Relaxed structures from a DFT study of In on Pt's site at the intrinsic stacking fault on (111) in Pt (Fm-3m)

They can include metastable forms and reference structures, such as a clean host or a free molecule. Learned potentials proposed many of the starting structures, and made any amorphous part.

A guest at one site (InPt131), relaxed in r2SCAN:
132
Lattice="8.3613 -4.8274 0 0 9.6548 0 0 0 25.1164" pbc="T T T"
Pt 5.575 -3.219 2.232
Pt 1.394 -0.803 2.239
Pt 4.179 -0.804 2.235
Pt 6.969 -0.805 2.232
Pt 0.001 1.608 2.239
Pt 2.786 1.608 2.239
Pt 5.573 1.609 2.232
Pt 1.394 4.021 2.235
Pt 4.18 4.022 2.232
Pt 6.969 4.024 2.235
Pt 0 6.438 2.232
Pt 2.787 6.438 2.232
Pt 6.97 -4.02 4.512
Pt 5.566 -1.604 4.501
Pt 8.36 -1.612 4.512
Pt 1.394 0.805 4.525
Pt 4.179 0.807 4.512
Pt 6.968 0.805 4.506
Pt 2.788 3.215 4.512
Pt 5.583 3.223 4.501
Pt 1.394 5.622 4.501
Pt 4.181 5.632 4.506
Pt 0.003 8.046 4.512
Pt 2.784 8.046 4.512
Pt 4.178 -2.413 6.779
Pt 6.958 -2.408 6.769
Pt 0.001 0.001 6.799
Pt 2.786 0.001 6.799
Pt 5.572 0.002 6.779
Pt 1.394 2.413 6.799
Pt 4.19 2.419 6.769
Pt 6.97 2.414 6.779
Pt -0.001 4.825 6.779
Pt 2.788 4.825 6.779
Pt 5.576 4.829 6.779
Pt 1.394 7.23 6.769
Pt 6.975 -0.807 9.046
Pt 5.568 1.604 9.046
Pt 8.36 1.617 9.046
Pt 4.174 4.02 9.046
Pt 2.788 6.444 9.046
Pt 5.58 6.432 9.046
Pt 8.36 -3.218 9.067
Pt 4.189 -0.809 9.053
Pt 2.788 1.61 9.067
Pt 1.394 4.032 9.053
Pt 6.96 4.018 9.053
Pt 1.394 8.849 9.067
Pt 5.58 -1.612 11.348
Pt 6.968 0.805 11.343
Pt 5.568 3.215 11.348
Pt 1.394 5.639 11.348
Pt 4.181 5.632 11.343
Pt 8.359 -1.594 11.357
In 1.394 0.805 11.402
Pt 4.195 0.799 11.357
Pt 2.79 3.233 11.357
Pt 8.35 3.208 11.357
Pt 6.953 5.627 11.357
Pt 2.799 8.036 11.357
Pt 8.333 -3.202 13.698
Pt 4.174 -0.801 13.687
Pt 6.959 -0.798 13.685
Pt 2.816 1.626 13.698
Pt 5.584 1.614 13.685
Pt 8.36 1.598 13.685
Pt 1.394 4.016 13.687
Pt 4.189 4.029 13.685
Pt 6.974 4.026 13.687
Pt 2.788 6.426 13.685
Pt 5.564 6.441 13.685
Pt 1.394 8.817 13.698
Pt 2.793 -1.608 15.995
Pt 5.58 -1.612 15.987
Pt 1.394 0.805 15.982
Pt 4.182 0.798 15.995
Pt 6.968 0.805 15.99
Pt 0.004 3.223 15.995
Pt 2.783 3.223 15.995
Pt 5.569 3.215 15.987
Pt 8.355 3.22 15.995
Pt 1.394 5.638 15.987
Pt 4.181 5.632 15.99
Pt 6.966 5.626 15.995
Pt 4.185 -2.415 18.258
Pt 6.97 -2.415 18.256
Pt 0 0 18.257
Pt 2.787 0 18.257
Pt 5.577 -0.003 18.258
Pt 1.394 2.413 18.257
Pt 4.178 2.412 18.256
Pt 6.964 2.413 18.258
Pt 0.001 4.831 18.258
Pt 2.786 4.831 18.258
Pt 5.571 4.824 18.258
Pt 1.394 7.244 18.256
Pt 5.576 -3.219 20.527
Pt 1.394 -0.804 20.528
Pt 4.182 -0.805 20.528
Pt 6.969 -0.805 20.527
Pt 0 1.609 20.528
Pt 2.787 1.609 20.528
Pt 5.573 1.608 20.527
Pt 1.394 4.024 20.528
Pt 4.179 4.022 20.527
Pt 6.967 4.022 20.528
Pt 0 6.438 20.527
Pt 2.787 6.438 20.527
Pt 6.969 -4.023 22.803
Pt 2.787 -1.608 22.803
Pt 5.575 -1.61 22.801
Pt 1.394 0.805 22.805
Pt 4.18 0.804 22.803
Pt 6.968 0.805 22.8
Pt 0.001 3.218 22.803
Pt 2.786 3.218 22.803
Pt 5.573 3.218 22.801
Pt 1.394 5.633 22.801
Pt 4.181 5.632 22.8
Pt 0 8.047 22.803
Pt 4.181 -2.414 25.075
Pt 6.968 -2.414 25.076
Pt 0 0 25.081
Pt 2.787 0 25.081
Pt 5.575 0 25.075
Pt 1.394 2.414 25.081
Pt 4.18 2.413 25.076
Pt 6.967 2.413 25.075
Pt 0 4.828 25.075
Pt 2.787 4.828 25.075
Pt 5.574 4.827 25.075
Pt 1.394 7.242 25.076

A guest at one site (InPt131), relaxed in r2SCAN:
132
Lattice="8.3613 -4.8274 0 0 9.6548 0 0 0 25.1164" pbc="T T T"
Pt 5.574 -3.218 2.229
Pt 1.397 -0.804 2.234
Pt 4.178 -0.804 2.234
Pt 6.96 -0.8 2.223
Pt 0.002 1.612 2.234
Pt 2.787 1.609 2.247
Pt 5.572 1.612 2.234
Pt 1.392 4.02 2.234
Pt 4.182 4.02 2.234
Pt 6.976 4.027 2.223
Pt 0 6.437 2.229
Pt 2.787 6.427 2.223
Pt 6.969 -4.021 4.507
Pt 5.571 -1.609 4.507
Pt 8.349 -1.602 4.496
Pt 1.393 0.804 4.523
Pt 4.181 0.804 4.523
Pt 6.966 0.807 4.507
Pt 2.787 3.218 4.523
Pt 5.586 3.225 4.496
Pt 1.392 5.63 4.507
Pt 4.182 5.63 4.507
Pt 0.003 8.046 4.507
Pt 2.787 8.032 4.496
Pt 4.183 -2.404 6.78
Pt 6.976 -2.42 6.78
Pt 2.787 0.001 6.791
Pt 5.584 -0.005 6.785
Pt 1.394 2.413 6.791
Pt 4.18 2.413 6.791
Pt 6.96 2.407 6.78
Pt 0.01 4.824 6.78
Pt 2.787 4.838 6.785
Pt 5.564 4.824 6.78
Pt 8.352 4.822 6.785
Pt 1.392 7.251 6.78
Pt 5.574 -3.218 9.045
Pt 6.975 -0.809 9.048
Pt 6.961 4.019 9.048
Pt 0 6.437 9.045
Pt 2.787 6.444 9.048
Pt 8.354 -3.222 9.056
Pt 4.188 -0.809 9.056
In 2.787 1.609 9.11
Pt 5.582 1.605 9.056
Pt 1.393 4.031 9.056
Pt 4.181 4.031 9.056
Pt 1.387 8.846 9.056
Pt 2.787 -1.604 11.359
Pt 5.581 -1.615 11.352
Pt 1.365 0.788 11.38
Pt 4.209 0.788 11.38
Pt 6.976 0.802 11.352
Pt 0.004 3.216 11.359
Pt 5.57 3.216 11.359
Pt 8.355 3.212 11.352
Pt 2.787 3.251 11.38
Pt 1.391 5.641 11.352
Pt 4.183 5.641 11.352
Pt 6.959 5.629 11.352
Pt 5.574 -3.218 13.687
Pt 8.357 -3.21 13.699
Pt 4.175 -0.812 13.699
Pt 6.958 -0.799 13.686
Pt 2.787 1.609 13.687
Pt 5.578 1.618 13.699
Pt 1.384 4.022 13.699
Pt 4.19 4.022 13.699
Pt 6.978 4.029 13.686
Pt 0 6.437 13.687
Pt 2.787 6.425 13.686
Pt 1.399 8.842 13.699
Pt 6.969 -4.021 15.989
Pt 5.572 -1.609 15.989
Pt 8.356 -1.606 15.995
Pt 1.395 0.806 15.99
Pt 4.179 0.806 15.99
Pt 6.966 0.807 15.989
Pt 2.787 3.216 15.99
Pt 5.579 3.221 15.995
Pt 1.393 5.629 15.989
Pt 4.182 5.629 15.989
Pt 0.003 8.046 15.989
Pt 2.787 8.04 15.995
Pt 4.181 -2.414 18.254
Pt 6.968 -2.414 18.254
Pt 0 0 18.255
Pt 2.787 0 18.256
Pt 5.574 0 18.255
Pt 1.394 2.413 18.256
Pt 4.18 2.413 18.256
Pt 6.968 2.414 18.254
Pt 0 4.828 18.254
Pt 2.787 4.827 18.255
Pt 5.574 4.828 18.254
Pt 1.393 7.241 18.254
Pt 5.574 -3.218 20.521
Pt 1.393 -0.803 20.526
Pt 4.181 -0.803 20.526
Pt 6.969 -0.805 20.523
Pt 0.001 1.608 20.526
Pt 2.787 1.609 20.528
Pt 5.573 1.608 20.526
Pt 1.395 4.023 20.526
Pt 4.179 4.023 20.526
Pt 6.966 4.022 20.523
Pt 0 6.437 20.521
Pt 2.787 6.438 20.523
Pt 2.787 -1.608 22.799
Pt 5.575 -1.609 22.797
Pt 1.393 0.804 22.804
Pt 4.181 0.804 22.804
Pt 6.968 0.804 22.797
Pt 0.001 3.218 22.799
Pt 2.787 3.219 22.804
Pt 5.573 3.218 22.799
Pt 8.36 3.218 22.797
Pt 1.394 5.633 22.797
Pt 4.18 5.633 22.797
Pt 6.967 5.631 22.797
Pt 4.181 -2.413 25.071
Pt 6.968 -2.415 25.071
Pt 0 0 25.074
Pt 2.787 0.001 25.078
Pt 5.574 0 25.074
Pt 1.394 2.413 25.078
Pt 4.18 2.413 25.078
Pt 6.967 2.413 25.071
Pt 0.001 4.827 25.071
Pt 2.787 4.827 25.074
Pt 5.573 4.827 25.071
Pt 1.393 7.242 25.071

A guest at one site (InPt131), relaxed in r2SCAN:
132
Lattice="8.3613 -4.8274 0 0 9.6548 0 0 0 25.1164" pbc="T T T"
Pt 5.558 -3.209 2.218
Pt 1.394 -0.805 2.239
Pt 4.178 -0.801 2.231
Pt 6.966 -0.809 2.231
Pt 0 1.61 2.239
Pt 2.803 1.619 2.218
Pt 5.579 1.609 2.231
Pt 1.396 4.019 2.231
Pt 4.183 4.027 2.231
Pt 6.967 4.023 2.239
Pt 0 6.418 2.218
Pt 2.782 6.437 2.231
Pt 6.962 -4.02 4.504
Pt 2.794 -1.613 4.513
Pt 5.58 -1.61 4.513
Pt 1.399 0.808 4.504
Pt 4.177 0.8 4.513
Pt 6.966 0.81 4.513
Pt 0 3.227 4.513
Pt 2.782 3.217 4.513
Pt 5.567 3.214 4.513
Pt 1.396 5.637 4.513
Pt 4.184 5.628 4.513
Pt 0 8.039 4.504
Pt 4.18 -2.413 6.789
Pt 6.964 -2.408 6.789
In 0 0 6.788
Pt 2.794 0 6.789
Pt 5.574 0 6.789
Pt 1.397 2.419 6.789
Pt 4.181 2.414 6.789
Pt 6.965 2.408 6.789
Pt 0 4.827 6.789
Pt 2.787 4.827 6.789
Pt 5.568 4.828 6.789
Pt 1.396 7.235 6.789
Pt 5.567 -3.214 9.059
Pt 1.399 -0.807 9.067
Pt 4.177 -0.8 9.06
Pt 6.966 -0.81 9.06
Pt 0 1.615 9.067
Pt 2.795 1.614 9.059
Pt 5.58 1.61 9.06
Pt 1.396 4.017 9.06
Pt 4.184 4.027 9.06
Pt 6.963 4.02 9.067
Pt 0 6.428 9.059
Pt 2.781 6.438 9.06
Pt 6.97 -4.024 11.352
Pt 2.816 -1.626 11.377
Pt 5.589 -1.611 11.364
Pt 1.391 0.803 11.352
Pt 4.172 0.792 11.364
Pt 6.962 0.819 11.364
Pt 2.772 3.217 11.364
Pt 5.545 3.201 11.377
Pt 0 3.252 11.377
Pt 1.4 5.646 11.364
Pt 4.19 5.62 11.364
Pt 0 8.049 11.352
Pt 5.573 -3.218 13.689
Pt 1.392 -0.804 13.683
Pt 4.181 -0.804 13.698
Pt 6.967 -0.805 13.698
Pt 0 1.608 13.683
Pt 2.788 1.61 13.689
Pt 5.575 1.608 13.698
Pt 1.394 4.023 13.698
Pt 4.18 4.024 13.698
Pt 6.969 4.023 13.683
Pt 0 6.436 13.689
Pt 2.787 6.436 13.698
Pt 6.968 -4.023 15.984
Pt 2.783 -1.607 15.989
Pt 5.572 -1.609 15.99
Pt 1.394 0.805 15.984
Pt 4.182 0.807 15.99
Pt 6.969 0.803 15.99
Pt 0 3.213 15.989
Pt 2.789 3.218 15.99
Pt 5.578 3.221 15.989
Pt 1.392 5.63 15.99
Pt 4.18 5.634 15.99
Pt 0 8.045 15.984
Pt 4.18 -2.413 18.252
Pt 6.968 -2.415 18.253
Pt 0 0 18.25
Pt 2.786 0 18.253
Pt 5.574 0 18.253
Pt 1.393 2.413 18.253
Pt 4.181 2.414 18.252
Pt 6.969 2.415 18.253
Pt 0 4.827 18.252
Pt 2.787 4.827 18.253
Pt 5.575 4.828 18.253
Pt 1.393 7.242 18.253
Pt 5.574 -3.218 20.521
Pt 1.393 -0.804 20.525
Pt 4.181 -0.805 20.521
Pt 6.968 -0.805 20.521
Pt 0 1.609 20.525
Pt 2.787 1.609 20.521
Pt 5.574 1.609 20.521
Pt 1.393 4.023 20.521
Pt 4.181 4.023 20.521
Pt 6.968 4.023 20.525
Pt 0 6.436 20.521
Pt 2.787 6.437 20.521
Pt 6.968 -4.023 22.799
Pt 2.787 -1.609 22.797
Pt 5.575 -1.609 22.795
Pt 1.393 0.804 22.799
Pt 4.18 0.804 22.795
Pt 6.967 0.805 22.795
Pt 0 3.218 22.797
Pt 2.786 3.218 22.795
Pt 5.575 3.219 22.797
Pt 1.394 5.632 22.795
Pt 4.181 5.631 22.795
Pt 0 8.046 22.799
Pt 4.172 -2.409 25.064
Pt 6.966 -2.416 25.072
Pt 0 0 25.08
Pt 2.786 0.003 25.072
Pt 5.574 0 25.071
Pt 1.396 2.411 25.072
Pt 4.19 2.419 25.064
Pt 6.971 2.413 25.072
Pt 0 4.817 25.064
Pt 2.787 4.827 25.071
Pt 5.576 4.831 25.072
Pt 1.39 7.241 25.072

A guest at one site (InPt131), relaxed in r2SCAN:
132
Lattice="8.3613 -4.8274 0 0 9.6548 0 0 0 25.1164" pbc="T T T"
Pt 5.574 -3.218 2.239
Pt 8.354 -3.218 2.238
Pt 4.185 -0.811 2.238
Pt 6.968 -0.805 2.238
In 2.787 1.609 2.239
Pt 5.582 1.609 2.238
Pt 1.39 4.029 2.238
Pt 4.184 4.029 2.238
Pt 6.968 4.023 2.238
Pt 0 6.437 2.239
Pt 2.787 6.436 2.238
Pt 1.39 8.844 2.238
Pt 6.972 -4.018 4.52
Pt 5.568 -1.608 4.52
Pt 8.354 -1.605 4.519
Pt 1.388 0.801 4.526
Pt 4.186 0.801 4.526
Pt 6.964 0.809 4.52
Pt 2.787 3.225 4.526
Pt 5.582 3.223 4.519
Pt 1.391 5.626 4.52
Pt 4.183 5.626 4.52
Pt 0.006 8.047 4.52
Pt 2.787 8.037 4.519
Pt 4.182 -2.41 6.795
Pt 6.97 -2.417 6.795
Pt 2.787 0 6.789
Pt 5.588 -0.008 6.808
Pt 1.393 2.414 6.789
Pt 4.181 2.414 6.789
Pt 6.966 2.41 6.795
Pt 0.004 4.827 6.795
Pt 2.787 4.844 6.808
Pt 5.57 4.827 6.795
Pt 8.347 4.819 6.808
Pt 1.392 7.244 6.795
Pt 5.574 -3.218 9.061
Pt 1.391 -0.802 9.061
Pt 4.183 -0.802 9.061
Pt 6.977 -0.81 9.068
Pt 0.001 1.606 9.061
Pt 2.787 1.609 9.055
Pt 5.573 1.606 9.061
Pt 1.397 4.023 9.061
Pt 4.177 4.023 9.061
Pt 6.958 4.017 9.068
Pt 0 6.437 9.061
Pt 2.787 6.448 9.068
Pt 6.967 -4.023 11.359
Pt 2.787 -1.609 11.359
Pt 5.575 -1.609 11.359
Pt 1.393 0.804 11.358
Pt 4.181 0.804 11.358
Pt 6.968 0.804 11.359
Pt 0 3.218 11.359
Pt 2.787 3.218 11.358
Pt 5.574 3.218 11.359
Pt 1.394 5.633 11.359
Pt 4.181 5.633 11.359
Pt -0.001 8.045 11.359
Pt 5.574 -3.218 13.687
Pt 1.395 -0.804 13.686
Pt 4.18 -0.804 13.686
Pt 6.966 -0.804 13.686
Pt 0.001 1.61 13.686
Pt 2.787 1.609 13.687
Pt 5.574 1.61 13.686
Pt 1.393 4.022 13.686
Pt 4.181 4.022 13.686
Pt 6.969 4.024 13.686
Pt 0 6.437 13.687
Pt 2.787 6.435 13.686
Pt 6.969 -4.022 15.982
Pt 5.573 -1.609 15.982
Pt 8.36 -1.609 15.983
Pt 1.394 0.805 15.985
Pt 4.18 0.805 15.985
Pt 6.967 0.805 15.982
Pt 2.787 3.218 15.985
Pt 5.575 3.219 15.983
Pt 1.393 5.631 15.982
Pt 4.181 5.631 15.982
Pt 0.001 8.046 15.982
Pt 2.787 8.044 15.983
Pt 4.181 -2.413 18.246
Pt 6.968 -2.414 18.246
Pt 0 0 18.247
Pt 2.787 0 18.249
Pt 5.574 0 18.247
Pt 1.394 2.413 18.249
Pt 4.18 2.413 18.249
Pt 6.968 2.413 18.246
Pt 0.001 4.828 18.246
Pt 2.787 4.827 18.247
Pt 5.574 4.828 18.246
Pt 1.393 7.242 18.246
Pt 5.574 -3.218 20.518
Pt 1.396 -0.804 20.519
Pt 4.178 -0.804 20.519
Pt 6.96 -0.8 20.511
Pt 0.002 1.612 20.519
Pt 2.787 1.609 20.527
Pt 5.573 1.612 20.519
Pt 1.392 4.02 20.519
Pt 4.182 4.02 20.519
Pt 6.975 4.027 20.511
Pt 0 6.437 20.518
Pt 2.787 6.428 20.511
Pt 6.97 -4.02 22.795
Pt 5.571 -1.609 22.795
Pt 8.347 -1.601 22.781
Pt 1.393 0.804 22.803
Pt 4.181 0.804 22.803
Pt 6.966 0.808 22.795
Pt 2.787 3.219 22.803
Pt 5.588 3.226 22.781
Pt 1.392 5.629 22.795
Pt 4.182 5.629 22.795
Pt 0.004 8.046 22.795
Pt 2.787 8.03 22.781
Pt 4.183 -2.408 25.074
Pt 6.971 -2.418 25.074
Pt 2.787 -0.007 25.068
Pt 5.581 -0.004 25.075
Pt 1.388 2.417 25.068
Pt 4.187 2.417 25.068
Pt 6.964 2.409 25.074
Pt 0.006 4.827 25.074
Pt 2.787 4.836 25.075
Pt 5.568 4.827 25.074
Pt 8.354 4.823 25.075
Pt 1.391 7.246 25.074

A guest at one site (InPt131), relaxed in r2SCAN:
132
Lattice="8.3613 -4.8274 0 0 9.6548 0 0 0 25.1164" pbc="T T T"
Pt 5.567 -3.214 2.242
Pt 1.399 -0.808 2.25
Pt 4.177 -0.8 2.243
Pt 6.965 -0.81 2.243
Pt 0 1.616 2.25
Pt 2.794 1.613 2.242
Pt 5.58 1.61 2.243
Pt 1.396 4.017 2.243
Pt 4.184 4.028 2.243
Pt 6.962 4.019 2.25
Pt 0 6.428 2.242
Pt 2.781 6.437 2.243
Pt 6.967 -4.023 4.516
Pt 2.801 -1.617 4.537
Pt 5.578 -1.609 4.524
Pt 1.394 0.805 4.516
Pt 4.179 0.802 4.524
Pt 6.966 0.808 4.524
Pt 0 3.235 4.537
Pt 2.784 3.218 4.524
Pt 5.56 3.21 4.537
Pt 1.395 5.635 4.524
Pt 4.183 5.629 4.524
Pt 0 8.045 4.516
Pt 4.19 -2.419 6.803
Pt 6.971 -2.413 6.795
Pt 0 0 6.787
Pt 2.786 -0.003 6.795
Pt 5.574 0 6.796
Pt 1.39 2.414 6.795
Pt 4.171 2.408 6.803
Pt 6.966 2.417 6.795
Pt 0 4.838 6.803
Pt 2.787 4.827 6.796
Pt 5.576 4.824 6.795
Pt 1.396 7.244 6.795
Pt 5.576 -3.219 9.06
Pt 1.393 -0.804 9.059
Pt 4.181 -0.805 9.061
Pt 6.968 -0.804 9.061
Pt 0 1.609 9.059
Pt 2.785 1.608 9.06
Pt 5.574 1.609 9.061
Pt 1.394 4.023 9.061
Pt 4.18 4.023 9.061
Pt 6.968 4.023 9.059
Pt 0 6.439 9.06
Pt 2.787 6.436 9.061
Pt 6.968 -4.023 11.355
Pt 2.788 -1.61 11.358
Pt 5.575 -1.609 11.356
Pt 1.393 0.804 11.355
Pt 4.18 0.804 11.356
Pt 6.967 0.805 11.356
Pt 0 3.22 11.358
Pt 2.786 3.218 11.356
Pt 5.573 3.218 11.358
Pt 1.394 5.633 11.356
Pt 4.181 5.631 11.356
Pt 0 8.046 11.355
Pt 5.573 -3.218 13.682
Pt 1.393 -0.804 13.685
Pt 4.18 -0.804 13.683
Pt 6.967 -0.805 13.683
Pt 0 1.609 13.685
Pt 2.788 1.61 13.682
Pt 5.575 1.609 13.683
Pt 1.394 4.022 13.683
Pt 4.181 4.024 13.683
Pt 6.968 4.023 13.685
Pt 0 6.435 13.682
Pt 2.786 6.437 13.683
Pt 6.968 -4.023 15.981
Pt 2.785 -1.608 15.98
Pt 5.574 -1.609 15.979
Pt 1.393 0.804 15.981
Pt 4.181 0.805 15.979
Pt 6.968 0.804 15.979
Pt 0 3.216 15.98
Pt 2.787 3.218 15.979
Pt 5.576 3.219 15.98
Pt 1.394 5.632 15.979
Pt 4.18 5.632 15.979
Pt 0 8.046 15.981
Pt 4.171 -2.408 18.237
Pt 6.966 -2.417 18.245
Pt 2.786 0.003 18.245
Pt 5.574 0 18.244
Pt 1.396 2.411 18.245
Pt 4.19 2.419 18.237
Pt 6.971 2.413 18.245
Pt 0 4.817 18.237
Pt 2.787 4.827 18.244
Pt 5.576 4.831 18.245
Pt 1.39 7.241 18.245
Pt 0 0 18.253
Pt 5.56 -3.21 20.503
Pt 1.394 -0.805 20.524
Pt 4.179 -0.802 20.516
Pt 6.966 -0.808 20.516
Pt 0 1.61 20.524
Pt 2.801 1.617 20.503
Pt 5.578 1.609 20.516
Pt 1.395 4.02 20.516
Pt 4.183 4.026 20.516
Pt 6.967 4.023 20.524
Pt 0 6.42 20.503
Pt 2.784 6.437 20.516
Pt 6.962 -4.019 22.79
Pt 2.794 -1.613 22.798
Pt 5.58 -1.61 22.797
Pt 1.399 0.808 22.79
Pt 4.177 0.8 22.797
Pt 6.965 0.81 22.797
Pt 0 3.227 22.798
Pt 2.781 3.217 22.797
Pt 5.567 3.214 22.798
Pt 1.396 5.638 22.797
Pt 4.184 5.627 22.797
Pt 0 8.039 22.79
Pt 4.181 -2.414 25.078
Pt 6.964 -2.407 25.078
In 0 0 25.078
Pt 2.795 0 25.078
Pt 5.574 0 25.078
Pt 1.397 2.42 25.078
Pt 4.181 2.414 25.078
Pt 6.964 2.407 25.078
Pt 0 4.827 25.078
Pt 2.787 4.827 25.078
Pt 5.567 4.827 25.078
Pt 1.397 7.235 25.078
